Relaxed structures: PdCoO2 on GaAs(001)

The contact is strained to fit the semiconductor's face, in one or more orientations, and the learned potential PET-MAD chose the terminations. DFT then relaxed each cell, with the semiconductor's middle held.

A periodic cell with two interfaces (As40Co36Ga45O74Pd24), relaxed in r2SCAN:
219
Lattice="4.0097 4.0097 0 -12.0291 8.0194 0 6.0053 -1.9956 39.9133" pbc="T T T"
As 0 2.005 0
As -8.019 6.015 0
As -4.01 6.015 0
As 0 6.015 0
As -8.019 10.024 0
Ga -2.005 2.005 1.418
Ga 2.005 2.005 1.418
Ga -6.015 6.015 1.418
Ga -2.005 6.015 1.418
Ga -6.015 10.024 1.418
As -2.005 4.01 2.835
As 2.005 4.01 2.835
As -10.024 8.019 2.835
As -6.015 8.019 2.835
As -2.005 8.019 2.835
Ga -4.01 4.01 4.253
Ga 0 4.01 4.253
Ga 4.01 4.01 4.253
Ga -8.019 8.019 4.253
Ga -4.01 8.019 4.253
As 0.018 2.015 5.655
As -8.016 6.008 5.672
As -4.022 6.017 5.681
As -0.03 6.009 5.669
As -8.003 10.024 5.668
Ga -2.005 2.032 7.024
Ga 2.024 2.022 7.074
Ga -6.026 6.004 7.11
Ga -2.031 6.011 7.12
Ga -6.002 10.007 7.095
As 2.075 4.064 8.441
As -2.052 3.971 8.499
As -9.982 8.027 8.482
As -6.044 8.009 8.54
As -2.006 8.019 8.549
Ga 0.036 4.03 9.756
Ga 4.073 3.978 9.882
Ga -4.035 8.005 9.938
Ga -4.021 3.973 10.015
Ga -8.042 8.02 9.986
As 0.218 2.066 11.178
As -0.296 5.878 11.303
As 3.974 2.065 11.389
As -3.981 6.013 11.423
As -4.22 10 11.399
O -1.334 2.442 11.874
Ga -6.117 5.98 12.526
Ga 1.972 2.317 12.842
Ga 1.459 5.578 12.892
Ga -2.021 5.817 13.061
Ga -6.227 10.125 13.058
O 1.824 3.951 13.926
O 2.53 1.356 14.342
O -0.853 4.697 14.334
O -6.128 5.978 14.346
O -1.497 7.227 14.32
O -6.721 8.729 14.336
O -0.068 1.941 14.398
O -2.774 2.591 14.421
O 4.67 3.281 14.386
O -3.358 5.301 14.395
O -8.864 6.639 14.394
O -4.098 7.975 14.42
Co 0.343 3.506 15.33
Co 1.049 0.856 15.401
Co 3.067 2.874 15.394
Co -2.304 4.169 15.439
Co -4.982 4.832 15.374
Co 2.417 5.509 15.441
Co -0.324 6.171 15.42
Co -3.005 6.862 15.431
Co -5.632 7.547 15.384
Co -8.329 8.217 15.365
Co -3.672 9.515 15.386
Co -6.311 10.214 15.528
O 1.495 2.444 16.327
O 0.831 5.041 16.344
O -7.219 7.097 16.332
O 2.197 -0.244 16.399
O 4.129 1.726 16.385
O -1.147 3.044 16.376
O -3.874 3.715 16.372
O 3.533 4.382 16.375
O -1.86 5.715 16.395
O -4.561 6.374 16.361
O -2.514 8.424 16.354
O -5.172 9.048 16.405
Pd 2.17 -0.263 18.404
Pd 4.146 1.733 18.398
Pd 1.484 2.418 18.371
Pd -1.178 3.054 18.388
Pd -3.874 3.73 18.387
Pd 3.506 4.397 18.395
Pd 0.817 5.064 18.375
Pd -1.859 5.725 18.398
Pd -4.545 6.393 18.383
Pd -7.216 7.09 18.37
Pd -2.525 8.416 18.38
Pd -5.185 9.063 18.407
O 2.146 -0.271 20.399
O 4.154 1.737 20.397
O 1.479 2.404 20.384
O -1.194 3.07 20.389
O -3.869 3.739 20.386
O 3.486 4.408 20.393
O 0.811 5.075 20.383
O -1.864 5.743 20.393
O -4.537 6.415 20.388
O -7.211 7.082 20.383
O -2.536 8.416 20.386
O -5.204 9.084 20.401
Co 2.605 1.277 21.372
Co -0.067 1.945 21.369
Co 4.61 3.281 21.376
Co 1.937 3.949 21.369
Co -0.735 4.617 21.367
Co -3.41 5.286 21.367
Co -6.085 5.954 21.365
Co 1.269 6.622 21.363
Co -1.407 7.29 21.366
Co -4.077 7.956 21.375
Co -6.751 8.625 21.373
Co -4.745 10.631 21.373
O 3.731 0.148 22.346
O 1.058 0.818 22.35
O -2.284 4.157 22.34
O -4.958 4.827 22.339
O 2.395 5.497 22.345
O -0.276 6.165 22.341
O 5.736 2.152 22.353
O 3.063 2.824 22.355
O 0.393 3.491 22.354
O -2.95 6.83 22.356
O -5.626 7.496 22.353
O -3.617 9.504 22.352
Pd 3.714 0.154 24.342
Pd -2.274 4.183 24.335
Pd -4.979 4.847 24.332
Pd 2.383 5.519 24.344
Pd -0.281 6.159 24.341
Pd 1.044 0.836 24.35
Pd 5.725 2.15 24.352
Pd 3.052 2.832 24.363
Pd 0.408 3.498 24.367
Pd -2.943 6.828 24.37
Pd -5.625 7.508 24.36
Pd -3.64 9.498 24.356
O 3.702 0.155 26.344
O -2.258 4.212 26.34
O -4.995 4.863 26.334
O 1.031 0.868 26.362
O 5.712 2.15 26.367
O 3.028 2.846 26.394
O 0.431 3.51 26.41
O 2.369 5.547 26.362
O -0.288 6.144 26.353
O -2.936 6.826 26.407
O -5.619 7.521 26.386
O -3.66 9.484 26.378
Co 0.18 7.733 27.211
Co 4.158 1.69 27.319
Co -1.158 3.063 27.336
Co 6.165 3.721 27.301
Co 3.495 4.432 27.297
Co 0.861 5.081 27.345
Co -7.18 7.029 27.309
Co 1.493 2.358 27.408
Co -1.817 5.715 27.374
Co -4.528 6.363 27.355
Co -2.486 8.412 27.355
Co -5.201 9.062 27.366
O -0.073 1.947 28.339
O 7.297 2.667 28.346
O 4.587 3.25 28.317
O -3.394 5.179 28.346
O -6.068 5.936 28.32
O 5.213 0.518 28.419
O 2.683 1.162 28.405
O -0.66 4.545 28.395
O 1.268 6.684 28.352
O -1.305 7.323 28.402
O -4.055 7.917 28.395
O 1.934 3.837 28.812
Ga 3.805 -0.009 29.68
Ga 0.088 7.821 29.682
Ga 3.56 3.465 29.845
Ga 0.299 3.986 29.896
Ga -4.051 7.929 30.216
O 4.429 4.685 30.86
As 8.014 2.042 31.325
As -4.049 5.82 31.348
As 0.039 5.992 31.345
As 3.873 1.716 31.438
As 0.048 2.227 31.556
Ga 5.976 1.998 32.737
Ga -6.038 6.004 32.821
Ga -2.021 6.014 32.76
Ga 1.954 6.091 32.845
Ga 2.014 2.039 32.971
As 6.007 0.012 34.217
As 5.979 3.974 34.246
As -2.012 4.06 34.25
As -2.018 8.003 34.22
As 2.021 4.086 34.275
Ga 4 0.009 35.66
Ga -0.009 4.019 35.66
Ga 4 4.019 35.66
Ga -4.019 8.029 35.66
Ga -0.009 8.029 35.66
As -0.009 2.014 37.078
As 4 2.014 37.078
As 8.01 2.014 37.078
As -4.019 6.024 37.078
As -0.009 6.024 37.078
Ga 1.996 2.014 38.496
Ga 6.005 2.014 38.496
Ga -6.024 6.024 38.496
Ga -2.014 6.024 38.496
Ga 1.996 6.024 38.496

A periodic cell with two interfaces (As42Co42Ga48O86Pd28), relaxed in r2SCAN:
246
Lattice="4.0097 4.0097 0 -12.0291 12.0291 0 -2.2377 2.6572 36.8783" pbc="T T T"
As 0 2.005 0
As -4.01 6.015 0
As 0 6.015 0
As -8.019 10.024 0
As -4.01 10.024 0
As -8.019 14.034 0
Ga -2.005 6.015 1.418
Ga 2.005 6.015 1.418
Ga -6.015 10.024 1.418
Ga -2.005 10.024 1.418
Ga -10.024 14.034 1.418
Ga -6.015 14.034 1.418
As -2.005 4.01 2.835
As 2.005 4.01 2.835
As -6.015 8.019 2.835
As -2.005 8.019 2.835
As -10.024 12.029 2.835
As -6.015 12.029 2.835
Ga 0 4.01 4.253
Ga -4.01 8.019 4.253
Ga 0 8.019 4.253
Ga -8.019 12.029 4.253
Ga -4.01 12.029 4.253
Ga -8.019 16.039 4.253
As -4.027 6.016 5.639
As -7.95 10.006 5.611
As -0.025 2.009 5.661
As -0.042 6.034 5.677
As -3.991 10.025 5.688
As -8.007 14.04 5.735
Ga -9.89 9.972 7.041
Ga -2.077 6.072 7.087
Ga 1.98 6.115 7.063
Ga -6.011 9.993 7.087
Ga -1.968 10.001 7.1
Ga -10.094 14.062 7.128
As -2.147 4.085 8.522
As 1.726 4.138 8.464
As -5.928 7.999 8.515
As -9.798 11.983 8.455
As -5.897 11.981 8.521
As -2.055 8.03 8.552
O -7.277 15.247 9.101
Ga -0.206 4.44 9.947
Ga -3.876 11.647 9.91
Ga -7.767 12.393 10.037
Ga -0.083 7.878 10.059
Ga -4.015 8.199 10.113
Ga -8.655 15.916 10.153
O -0.391 6.147 11.106
O -3.67 10.001 11.061
O -1.014 8.924 11.425
O -9.335 14.553 11.426
O 0.046 3.345 11.469
O -2.59 4.123 11.484
O 2.119 5.23 11.483
O -3.158 7.037 11.485
O -5.576 7.883 11.504
O -8.193 8.661 11.454
O -6.256 10.732 11.545
O -8.755 11.603 11.481
O -11.457 12.465 11.506
O -6.898 13.488 11.458
Co -6.104 6.262 12.407
Co -9.261 9.952 12.436
Co -0.403 1.683 12.515
Co 1.62 3.704 12.498
Co -1.004 4.537 12.525
Co -3.564 5.381 12.508
Co 1.047 6.523 12.451
Co -1.553 7.399 12.463
Co -6.662 9.132 12.486
Co -4.692 11.114 12.485
Co -9.831 12.86 12.461
Co -7.826 14.837 12.518
Co -4.123 8.23 12.637
Co -7.255 11.95 12.57
O 0.562 4.949 13.429
O -2.01 5.821 13.437
O -7.115 7.478 13.401
O -0.002 7.762 13.42
O -2.531 8.671 13.429
O -7.742 10.331 13.447
O -10.259 11.232 13.411
O -10.86 14.115 13.429
O -1.455 2.951 13.454
O -4.616 6.607 13.467
O -5.137 9.548 13.47
O -5.678 12.383 13.453
O -8.313 13.255 13.456
O -8.854 16.125 13.464
Pd -7.136 7.481 15.439
Pd -10.286 11.229 15.437
Pd -10.875 14.099 15.446
Pd -1.435 2.939 15.46
Pd 0.571 4.936 15.452
Pd -2.008 5.798 15.46
Pd -4.588 6.633 15.467
Pd 0.004 7.774 15.451
Pd -2.554 8.652 15.455
Pd -5.153 9.532 15.474
Pd -7.735 10.342 15.458
Pd -5.707 12.375 15.46
Pd -8.31 13.247 15.457
Pd -8.868 16.114 15.461
O -10.311 11.219 17.44
O -8.304 13.223 17.447
O -10.89 14.089 17.445
O -1.435 2.919 17.459
O 0.569 4.921 17.453
O -2.008 5.777 17.461
O -4.579 6.637 17.465
O -7.158 7.493 17.451
O 0.001 7.783 17.455
O -2.578 8.638 17.458
O -5.154 9.498 17.465
O -7.73 10.355 17.455
O -5.726 12.36 17.455
O -8.882 16.095 17.451
Co 0.117 3.323 18.418
Co -2.459 4.183 18.428
Co 2.123 5.328 18.418
Co -0.454 6.185 18.423
Co -3.03 7.045 18.428
Co -5.609 7.903 18.426
Co -8.184 8.761 18.422
Co -1.025 9.05 18.426
Co -3.602 9.908 18.423
Co -6.18 10.765 18.421
Co -8.759 11.625 18.409
Co -11.338 12.489 18.406
Co -6.752 13.631 18.409
Co -9.333 14.493 18.404
O -0.905 4.59 19.396
O -3.485 5.448 19.398
O -6.06 6.305 19.391
O 1.097 6.592 19.389
O -1.476 7.453 19.39
O -4.055 8.312 19.387
O -6.635 9.17 19.392
O -9.213 10.03 19.385
O -4.628 11.174 19.386
O -7.208 12.035 19.369
O -9.784 12.896 19.365
O -12.363 13.754 19.381
O -7.781 14.899 19.36
O -10.357 15.758 19.373
Pd -7.784 14.895 21.346
Pd -0.926 4.581 21.405
Pd -3.491 5.437 21.404
Pd 1.102 6.578 21.386
Pd -1.464 7.425 21.389
Pd -4.051 8.286 21.382
Pd -6.658 9.152 21.396
Pd -9.238 10.035 21.394
Pd -2.053 10.315 21.392
Pd -4.622 11.163 21.385
Pd -7.208 11.991 21.357
Pd -9.822 12.881 21.358
Pd -12.388 13.761 21.385
Pd -10.366 15.73 21.365
O -7.784 14.889 23.341
O -0.962 4.567 23.444
O -3.486 5.418 23.437
O 1.114 6.558 23.408
O -1.452 7.395 23.397
O -4.056 8.269 23.383
O -6.687 9.137 23.418
O -9.258 10.035 23.425
O -2.048 10.304 23.411
O -4.616 11.156 23.399
O -7.216 11.964 23.351
O -9.873 12.86 23.365
O -12.411 13.76 23.406
O -10.375 15.701 23.371
Co -8.271 13.268 24.192
Co 0.647 4.949 24.316
Co 0.09 7.801 24.342
Co -2.495 8.676 24.323
Co -5.112 9.566 24.321
Co -5.698 12.377 24.338
Co -8.828 16.11 24.301
Co -1.388 2.959 24.4
Co -1.952 5.861 24.41
Co -4.512 6.7 24.366
Co -7.097 7.53 24.382
Co -7.681 10.435 24.378
Co -10.29 11.279 24.373
Co -10.846 14.137 24.354
O -6.114 10.807 25.302
O -8.726 11.783 25.344
O -9.255 14.473 25.281
O -0.368 6.144 25.362
O -3 7.211 25.404
O -5.497 8.01 25.412
O -8.154 8.796 25.386
O -0.924 9.065 25.388
O -3.549 9.823 25.365
O -11.335 12.593 25.404
O -6.762 13.638 25.357
O -11.877 15.503 25.389
O -9.79 17.355 25.44
O -2.352 4.424 25.795
Ga -8.153 13.182 26.621
Ga -4.119 8.445 26.677
Ga -0.601 4.69 26.764
Ga -12.52 12.934 26.858
Ga -3.962 4.662 26.952
Ga -4.368 12.559 27.173
O -7.434 11.963 27.807
As -0.255 6.651 28.317
As -4.274 10.455 28.327
As -8.389 14.928 28.281
As -4.173 6.647 28.363
As -12.368 14.823 28.361
As -8.157 10.546 28.564
Ga -6.242 6.61 29.725
Ga -10.371 10.762 29.724
Ga -2.298 2.655 29.802
Ga -2.204 6.692 29.808
Ga -10.333 14.745 29.757
Ga -6.134 10.572 29.942
As -2.244 4.67 31.204
As -6.231 8.556 31.248
As -2.233 8.676 31.214
As -10.267 12.728 31.183
As -6.248 12.711 31.161
As -10.273 16.704 31.216
Ga -4.243 4.662 32.625
Ga -0.233 4.662 32.625
Ga -8.252 8.672 32.625
Ga -4.243 8.672 32.625
Ga -12.262 12.682 32.625
Ga -8.252 12.682 32.625
As -4.243 6.667 34.043
As -0.233 6.667 34.043
As -8.252 10.677 34.043
As -4.243 10.677 34.043
As -12.262 14.686 34.043
As -8.252 14.686 34.043
Ga -2.238 2.657 35.461
Ga -6.247 6.667 35.461
Ga -2.238 6.667 35.461
Ga -10.257 10.677 35.461
Ga -6.247 10.677 35.461
Ga -10.257 14.686 35.461

A periodic cell with two interfaces (As48Co45Ga54O93Pd30), relaxed in r2SCAN:
270
Lattice="-8.0194 0 0 -4.0097 -12.0291 0 1.9449 -3.1499 39.9259" pbc="T T T"
As -8.019 -10.024 0
As -4.01 -10.024 0
As -8.019 -6.015 0
As -4.01 -6.015 0
As -8.019 -2.005 0
As -4.01 -2.005 0
Ga -10.024 -10.024 1.418
Ga -6.015 -10.024 1.418
Ga -6.015 -6.015 1.418
Ga -2.005 -6.015 1.418
Ga -6.015 -2.005 1.418
Ga -2.005 -2.005 1.418
As -10.024 -12.029 2.835
As -6.015 -12.029 2.835
As -10.024 -8.019 2.835
As -6.015 -8.019 2.835
As -6.015 -4.01 2.835
As -2.005 -4.01 2.835
Ga -8.019 -12.029 4.253
Ga -4.01 -12.029 4.253
Ga -8.019 -8.019 4.253
Ga -4.01 -8.019 4.253
Ga -8.019 -4.01 4.253
Ga -4.01 -4.01 4.253
As -8.028 -2.027 5.624
As -3.997 -2.012 5.65
As -8.026 -10.015 5.665
As -4.042 -10.006 5.677
As -8.015 -6.015 5.679
As -4.007 -6.018 5.707
Ga -6.028 -2.049 7.002
Ga -10.039 -9.959 7.061
Ga -6.048 -9.983 7.12
Ga -6.031 -6.067 7.132
Ga -1.982 -6.03 7.126
Ga -1.984 -2.045 7.05
As -10.186 -12.047 8.328
As -6.086 -12.073 8.415
As -6.019 -4 8.481
As -1.994 -3.995 8.548
As -9.946 -8.018 8.579
As -6.082 -8.028 8.624
Ga -8.212 -12.273 9.638
Ga -4.097 -12.009 9.838
Ga -3.99 -7.941 9.902
Ga -4.037 -4.034 9.931
Ga -7.983 -3.877 9.948
Ga -8.077 -7.886 10.29
As -7.777 -10.516 11.177
As -3.798 -10.018 11.227
As -4.454 -2.035 11.281
As -3.789 -5.979 11.379
As -0.275 -1.861 11.37
As -7.709 -5.752 11.452
O -9.331 -8.1 11.84
O -6.546 -11.554 12.072
Ga -9.675 -9.813 12.439
Ga -2.48 -1.479 12.496
Ga -1.698 -6.43 12.673
Ga -5.694 -5.899 12.852
Ga -6.427 -1.668 12.925
Ga -5.317 -10.458 12.992
O -10.595 -12.174 14.305
O -5.255 -12.003 14.306
O -9.325 -9.705 14.305
O -6.54 -9.692 14.296
O -5.304 -7.189 14.306
O -2.561 -7.205 14.307
O -6.533 -4.898 14.339
O -1.282 -4.909 14.324
O -2.569 -2.343 14.256
O -7.932 -12.079 14.38
O -3.98 -9.698 14.353
O -7.954 -7.238 14.391
O -3.974 -4.843 14.354
O -5.322 -2.428 14.369
O 0.15 -2.438 14.372
Co -7.95 -8.838 15.323
Co -2.606 -8.843 15.345
Co -7.939 -4.05 15.332
Co -2.6 -4.031 15.304
Co -1.231 -1.616 15.349
Co -9.273 -11.284 15.352
Co -6.614 -11.257 15.38
Co -3.919 -11.264 15.39
Co -5.271 -8.832 15.38
Co -6.625 -6.448 15.416
Co -3.93 -6.406 15.35
Co -1.255 -6.435 15.408
Co -5.262 -4.042 15.391
Co -3.925 -1.604 15.359
Co -6.603 -1.65 15.485
O -7.958 -10.433 16.345
O -9.281 -8.059 16.348
O -3.916 -3.199 16.35
O -1.25 -3.209 16.308
O -9.251 -12.832 16.403
O -6.59 -12.845 16.355
O -3.943 -12.834 16.404
O -5.251 -10.414 16.37
O -2.593 -10.426 16.354
O -6.633 -8.044 16.365
O -3.925 -8.007 16.35
O -7.95 -5.607 16.39
O -5.257 -5.622 16.385
O -2.611 -5.578 16.356
O -6.623 -3.251 16.405
Pd -1.262 -3.221 18.343
Pd -6.607 -12.85 18.363
Pd -9.275 -12.846 18.39
Pd -3.942 -12.846 18.392
Pd -7.952 -10.447 18.357
Pd -5.269 -10.431 18.372
Pd -2.605 -10.442 18.364
Pd -9.289 -8.051 18.359
Pd -6.623 -8.044 18.37
Pd -3.937 -8.029 18.361
Pd -7.953 -5.628 18.382
Pd -5.271 -5.632 18.38
Pd -2.611 -5.611 18.362
Pd -6.618 -3.242 18.392
Pd -3.936 -3.219 18.359
O -9.293 -12.864 20.387
O -6.618 -12.86 20.371
O -3.943 -12.861 20.386
O -7.954 -10.454 20.369
O -5.281 -10.452 20.377
O -2.61 -10.455 20.375
O -6.616 -8.046 20.376
O -3.946 -8.047 20.374
O -1.274 -8.046 20.369
O -7.954 -5.64 20.384
O -5.282 -5.642 20.387
O -2.61 -5.64 20.375
O -6.616 -3.24 20.393
O -3.948 -3.239 20.377
O -1.272 -3.238 20.368
Co -7.954 -12.037 21.377
Co -5.283 -12.037 21.377
Co -2.608 -12.037 21.382
Co -9.292 -9.631 21.373
Co -6.619 -9.631 21.376
Co -3.945 -9.63 21.38
Co -7.956 -7.227 21.375
Co -5.281 -7.228 21.382
Co -2.61 -7.226 21.376
Co -6.618 -4.823 21.391
Co -3.945 -4.821 21.386
Co -1.274 -4.82 21.38
Co -5.28 -2.418 21.387
Co -2.609 -2.417 21.374
Co 0.063 -2.417 21.381
O -10.63 -13.622 22.38
O -7.951 -13.62 22.379
O -5.285 -13.621 22.371
O -9.288 -11.215 22.379
O -6.619 -11.215 22.377
O -3.947 -11.216 22.381
O -7.956 -8.811 22.373
O -5.282 -8.811 22.384
O -2.607 -8.809 22.381
O -6.621 -6.411 22.381
O -3.944 -6.408 22.387
O -1.273 -6.406 22.376
O -5.28 -4.003 22.398
O -2.609 -3.998 22.39
O 0.061 -4.001 22.391
Pd -10.626 -13.641 24.376
Pd -7.958 -13.637 24.384
Pd -5.292 -13.642 24.37
Pd -9.299 -11.228 24.39
Pd -6.609 -11.226 24.387
Pd -3.94 -11.209 24.39
Pd -7.952 -8.829 24.383
Pd -5.282 -8.829 24.403
Pd -2.605 -8.829 24.399
Pd -6.618 -6.409 24.383
Pd -3.947 -6.408 24.398
Pd -1.28 -6.409 24.379
Pd -5.289 -4.005 24.417
Pd -2.61 -4.004 24.412
Pd 0.06 -3.989 24.407
O -7.964 -13.652 26.386
O -5.299 -13.67 26.362
O -2.6 -13.671 26.368
O -9.312 -11.236 26.396
O -6.588 -11.235 26.392
O -3.936 -11.189 26.398
O -5.276 -8.852 26.41
O -2.604 -8.855 26.405
O -7.947 -8.845 26.374
O -6.612 -6.414 26.375
O -3.948 -6.399 26.407
O -1.285 -6.408 26.373
O -5.298 -4.01 26.444
O -2.608 -4.013 26.442
O 0.06 -3.968 26.433
Co -3.948 -12.812 27.284
Co 0.064 -5.61 27.346
Co -9.312 -12.825 27.366
Co -6.611 -12.828 27.357
Co -7.936 -10.412 27.372
Co -5.287 -10.405 27.439
Co -2.602 -10.416 27.432
Co -6.614 -8.007 27.392
Co -3.941 -7.986 27.398
Co -1.266 -7.991 27.371
Co -5.303 -5.631 27.411
Co -2.597 -5.629 27.418
Co -6.619 -3.177 27.444
Co -3.953 -3.184 27.423
Co -1.284 -3.179 27.438
O -7.956 -7.172 28.336
O -7.96 -12.075 28.386
O -5.25 -12.071 28.417
O -2.665 -12.064 28.443
O -6.656 -9.579 28.416
O -1.193 -9.563 28.415
O -5.285 -7.191 28.386
O -2.597 -7.198 28.388
O 0.054 -2.282 28.4
O -3.933 -9.547 28.458
O -6.669 -4.79 28.514
O -3.953 -4.809 28.462
O -1.23 -4.79 28.493
O -5.236 -2.303 28.479
O -2.669 -2.301 28.484
Ga -7.956 -13.451 29.834
Ga -4.043 -12.943 29.835
Ga 0.035 -5.025 29.973
Ga -8.417 -9.307 30.166
Ga -3.772 -9.252 30.318
Ga -4.103 -5.15 30.267
O -2.065 -9.417 30.993
As -7.944 -11.413 31.331
As -8.038 -7.107 31.3
As -0.018 -3.01 31.366
As -4.246 -11.266 31.53
As -4.132 -7.168 31.472
As -4.075 -3.146 31.541
Ga -2.029 -10.921 32.503
Ga -2.009 -7.155 32.788
Ga -6.179 -11.253 32.948
Ga -6.154 -7.111 32.855
Ga -1.977 -3.16 32.863
Ga -6.138 -3.04 32.952
As -2.064 -13.014 34.238
As -6.091 -9.159 34.239
As -2.052 -9.148 34.234
As -2.051 -5.166 34.248
As -6.077 -13.228 34.316
As -6.084 -5.121 34.266
Ga -8.079 -13.174 35.673
Ga -4.07 -13.174 35.673
Ga -8.079 -9.164 35.673
Ga -4.07 -9.164 35.673
Ga -4.07 -5.155 35.673
Ga -0.06 -5.155 35.673
As -8.079 -11.169 37.091
As -4.07 -11.169 37.091
As -4.07 -7.16 37.091
As -0.06 -7.16 37.091
As -4.07 -3.15 37.091
As -0.06 -3.15 37.091
Ga -6.074 -11.169 38.508
Ga -2.065 -11.169 38.508
Ga -6.074 -7.16 38.508
Ga -2.065 -7.16 38.508
Ga -6.074 -3.15 38.508
Ga -2.065 -3.15 38.508
